Relaxed structures: Fm-3m Li2Se(110) on F-43m CuI(110)

1 cell of Li2Se(110) on 1 of CuI(110), with [1-10] along [1-10]; the film is strained by +0.5% and +0.5% in the plane and −0.1% along its normal. The learned potential PET-MAD placed the film on the substrate, for up to three pairs of terminations. DFT then relaxed up to 6 Å on each side of the interface, with the rest of the substrate held and the rest of the film rigid, and the same atoms of each slab alone.

The interface (9 Cu, 9 I, 18 Li and 9 Se atoms), relaxed in r2SCAN+rVV10:
45
Lattice="4.2321 0 0 0 5.9851 0 0 0 50.4" pbc="T T F"
I 2.1 1.431 7.223
Cu 4.214 0.667 8.414
Cu 2.138 2.717 9.405
I 0.013 4.346 9.537
Cu 0.006 5.941 11.538
I 2.12 1.448 11.661
Cu 2.116 2.993 13.735
I 0 4.489 13.735
Cu 0 0 15.851
I 2.116 1.496 15.851
Cu 2.116 2.993 17.967
I 0 4.489 17.967
I 2.118 1.47 20.054
Cu 0.002 5.962 20.103
Cu 2.119 3.024 22.103
I 0.003 4.478 22.225
I 2.121 1.429 24.199
Cu 0.004 5.823 24.502
Li 2.127 3.112 26.389
Se 0.01 4.569 26.51
Li 2.126 5.967 26.578
Se 2.126 1.609 28.547
Li 0.01 0.115 28.568
Li 0.01 3.081 28.569
Li 2.126 0.104 30.656
Li 2.126 3.101 30.659
Se 0.01 4.594 30.666
Li 0.01 0.105 32.765
Se 2.126 1.601 32.765
Li 0.01 3.097 32.765
Li 2.126 0.105 34.868
Li 2.126 3.097 34.868
Se 0.01 4.593 34.868
Li 0.01 0.105 36.97
Se 2.126 1.601 36.97
Li 0.01 3.097 36.97
Se 0.011 4.593 39.045
Li 2.128 0.099 39.06
Li 2.127 3.105 39.062
Li 0.012 0.084 41.152
Se 2.129 1.601 41.195
Li 0.008 3.116 41.153
Li 2.13 3.267 43.131
Li 2.128 5.916 43.126
Se 0.014 4.592 43.228

The strained slab of Fm-3m Li2Se(110) alone (18 Li and 9 Se atoms), relaxed in r2SCAN+rVV10:
27
Lattice="4.2321 0 0 0 5.9851 0 0 0 30.24" pbc="T T F"
Se 0.016 4.588 6.762
Li 2.133 3.263 6.874
Li 2.13 5.915 6.868
Li 0.014 0.081 8.837
Se 2.129 1.595 8.797
Li 0.007 3.111 8.836
Li 2.127 0.097 10.928
Li 2.13 3.097 10.928
Se 0.011 4.589 10.943
Li 0.009 0.102 13.015
Se 2.125 1.598 13.015
Li 0.009 3.094 13.015
Li 2.125 0.102 15.118
Li 2.125 3.094 15.118
Se 0.009 4.591 15.118
Li 0.009 0.102 17.22
Se 2.125 1.598 17.22
Li 0.009 3.094 17.22
Li 2.127 0.096 19.31
Li 2.126 3.103 19.312
Se 0.01 4.591 19.295
Li 0.011 0.081 21.402
Se 2.128 1.598 21.445
Li 0.007 3.114 21.403
Li 2.129 3.264 23.381
Li 2.127 5.913 23.375
Se 0.013 4.589 23.478
